Relaxed surfaces of OsIr3Al4 (R-3m)

Miller indices refer to the conventional cell with roughly a = 4.2 Å, c = 20.7 Å. A slab's termination, or an adsorbate's site, needn't be the most stable one. Unless it was free, the lattice is the bulk crystal's, which may come from another functional.

A (11-20) slab (20 Al, 15 Ir and 5 Os atoms), relaxed in r2SCAN:
40
Lattice="7.3222 0 0 -2.4437 6.9071 0 0 0 22.84" pbc="T T F"
Al 2.43 0.877 7.122
Al -0.009 2.6 7.137
Al 4.888 4.307 7.137
Al 2.448 6.03 7.122
Os 0 0 7.242
Ir 4.88 1.709 7.266
Ir 2.439 3.454 7.268
Ir -0.001 5.198 7.266
Ir 3.661 0 9.337
Al 6.116 0.868 9.294
Ir 1.233 1.726 9.342
Al 3.67 2.597 9.286
Os -1.222 3.454 9.334
Al 1.209 4.31 9.286
Ir 3.646 5.181 9.342
Al -1.238 6.039 9.294
Os 0 0 11.42
Al 2.429 0.857 11.42
Ir 4.86 1.721 11.42
Al -0.018 2.587 11.42
Ir 2.439 3.454 11.42
Al 4.897 4.32 11.42
Ir 0.018 5.186 11.42
Al 2.45 6.05 11.42
Ir 3.661 0 13.503
Al 6.116 0.868 13.546
Ir 1.233 1.726 13.498
Os -1.222 3.454 13.506
Ir 3.646 5.181 13.498
Al -1.238 6.039 13.546
Al 3.67 2.597 13.554
Al 1.209 4.31 13.554
Os 0 0 15.598
Ir 4.88 1.709 15.574
Ir 2.439 3.454 15.572
Ir -0.001 5.198 15.574
Al 2.43 0.877 15.718
Al -0.009 2.6 15.703
Al 4.888 4.307 15.703
Al 2.448 6.03 15.718

A (01-18) slab (20 Al, 15 Ir and 5 Os atoms), relaxed in r2SCAN:
40
Lattice="4.23 0 0 0 11.9616 0 0 0 22.8711" pbc="T T F"
Al 2.115 7.476 7.129
Al 2.115 10.463 7.12
Al 2.115 1.482 7.151
Al 2.115 4.484 7.16
Ir 0 2.979 7.266
Os 0 5.98 7.262
Ir 0 8.975 7.301
Ir 0 11.951 7.284
Al 0 1.494 9.312
Os 2.115 2.982 9.346
Al 0 4.474 9.294
Al 0 7.461 9.299
Al 0 10.472 9.317
Ir 2.115 11.943 9.347
Ir 2.115 5.989 9.371
Ir 2.115 8.969 9.357
Al 2.115 1.485 11.418
Ir 0 2.994 11.447
Al 2.115 4.468 11.419
Ir 0 5.975 11.436
Ir 0 8.956 11.424
Os 0 11.956 11.436
Al 2.115 7.483 11.452
Al 2.115 10.466 11.453
Ir 2.115 0.008 13.524
Ir 2.115 2.982 13.514
Ir 2.115 5.962 13.5
Os 2.115 8.969 13.525
Al 0 1.478 13.554
Al 0 4.49 13.572
Al 0 7.477 13.577
Al 0 10.456 13.559
Ir 0 0 15.587
Ir 0 2.975 15.57
Os 0 5.971 15.609
Ir 0 8.972 15.605
Al 2.115 4.475 15.742
Al 2.115 7.466 15.712
Al 2.115 10.469 15.72
Al 2.115 1.488 15.751

A (10-11) slab (24 Al, 18 Ir and 6 Os atoms), relaxed in r2SCAN:
48
Lattice="7.3222 0 0 2.4437 8.0994 0 0 0 25.2019" pbc="T T F"
Ir 4.987 5.115 7.439
Al 2.541 5.863 7.686
Al 1.058 1.884 7.805
Ir 6.072 2.673 8.218
Ir 7.341 6.54 8.221
Al 3.631 3.311 8.519
Al 4.888 7.365 8.512
Os 2.451 8.068 8.928
Os 1.276 4.061 8.962
Al 4.899 0.726 9.267
Al 6.154 4.783 9.535
Ir 2.495 1.448 9.859
Ir 3.693 5.517 9.954
Al 7.34 2.195 10.345
Al 8.574 6.261 10.367
Ir 4.862 2.928 10.826
Ir 6.094 7.024 10.822
Al 2.433 3.682 11.238
Al 3.623 7.746 11.205
Ir 6.075 0.381 11.682
Ir 7.324 4.412 11.724
Al 3.645 1.117 12.151
Al 4.873 5.15 12.161
Os 1.222 1.841 12.601
Os 2.444 5.89 12.601
Al 7.336 6.63 13.04
Al 6.121 2.564 13.051
Ir 3.691 3.3 13.519
Ir 4.886 7.369 13.478
Al 1.264 4.035 13.997
Al 2.454 8.099 13.964
Ir 4.904 0.753 14.376
Ir 6.116 4.756 14.38
Al 3.636 5.52 14.835
Al 2.426 1.486 14.857
Ir 8.516 6.263 15.248
Ir 7.271 2.233 15.343
Al 6.055 6.997 15.667
Al 4.867 2.955 15.935
Os 3.611 7.719 16.24
Os 2.437 3.713 16.274
Al 6.134 0.37 16.683
Al 7.321 4.415 16.69
Ir 3.694 1.008 16.984
Ir 4.868 5.24 16.981
Al 1.386 1.797 17.397
Al 2.346 5.918 17.516
Ir 7.222 6.666 17.763

A (01-15) slab (32 Al, 24 Ir and 8 Os atoms), relaxed in r2SCAN with the first 24 atoms held:
64
Lattice="8.46 0 0 2.115 9.2156 0 0 0 25.3559" pbc="T T F"
Al 4.23 4.854 10.961
Al 8.46 4.854 10.961
Ir 2.115 3.369 11.278
Ir 6.345 3.369 11.278
Al 4.23 1.944 11.647
Al 8.46 1.944 11.647
Ir 2.115 0.475 11.978
Ir 6.345 0.475 11.978
Al 2.115 8.222 12.309
Al 6.345 8.222 12.309
Ir 4.23 6.796 12.678
Ir 8.46 6.796 12.678
Al 2.115 5.311 12.995
Al 6.345 5.311 12.995
Os 4.23 3.869 13.35
Os 8.46 3.869 13.35
Al 2.115 2.427 13.705
Al 6.345 2.427 13.705
Ir 4.23 0.942 14.022
Ir 8.46 0.942 14.022
Al 4.23 8.732 14.391
Al 8.46 8.732 14.391
Ir 2.115 7.263 14.722
Ir 6.345 7.263 14.722
Ir 6.334 2.068 7.373
Al 4.067 0.976 7.556
Al 8.615 0.979 7.559
Os 4.227 8.65 7.962
Os 8.465 8.761 7.954
Al 2.061 7.238 8.165
Al 6.402 7.246 8.175
Ir 4.231 5.812 8.608
Ir 8.462 5.775 8.612
Al 2.126 4.331 8.819
Al 6.337 4.319 8.751
Ir 4.217 2.93 9.226
Ir 8.477 2.932 9.229
Al 2.114 1.472 9.486
Al 6.35 1.426 9.657
Ir 2.122 9.209 9.98
Ir 6.338 9.212 9.98
Al 4.234 7.726 10.272
Al 8.456 7.717 10.251
Os 2.116 6.29 10.632
Os 6.344 6.279 10.629
Al 8.459 5.82 15.044
Al 4.231 5.813 15.062
Ir 2.099 4.374 15.363
Ir 6.361 4.371 15.362
Al 4.229 2.933 15.673
Al 8.458 2.824 15.826
Os 2.131 1.408 16.132
Os 6.325 1.404 16.137
Al 8.462 0.031 16.535
Al 6.34 9.181 16.605
Ir 4.223 7.754 16.7
Ir 8.464 7.758 16.696
Al 2.135 6.341 17.203
Al 6.321 6.333 17.191
Ir 8.461 4.878 17.338
Ir 4.225 4.862 17.364
Al 2.062 3.42 17.741
Al 6.4 3.42 17.74
Ir 4.233 2.144 17.933
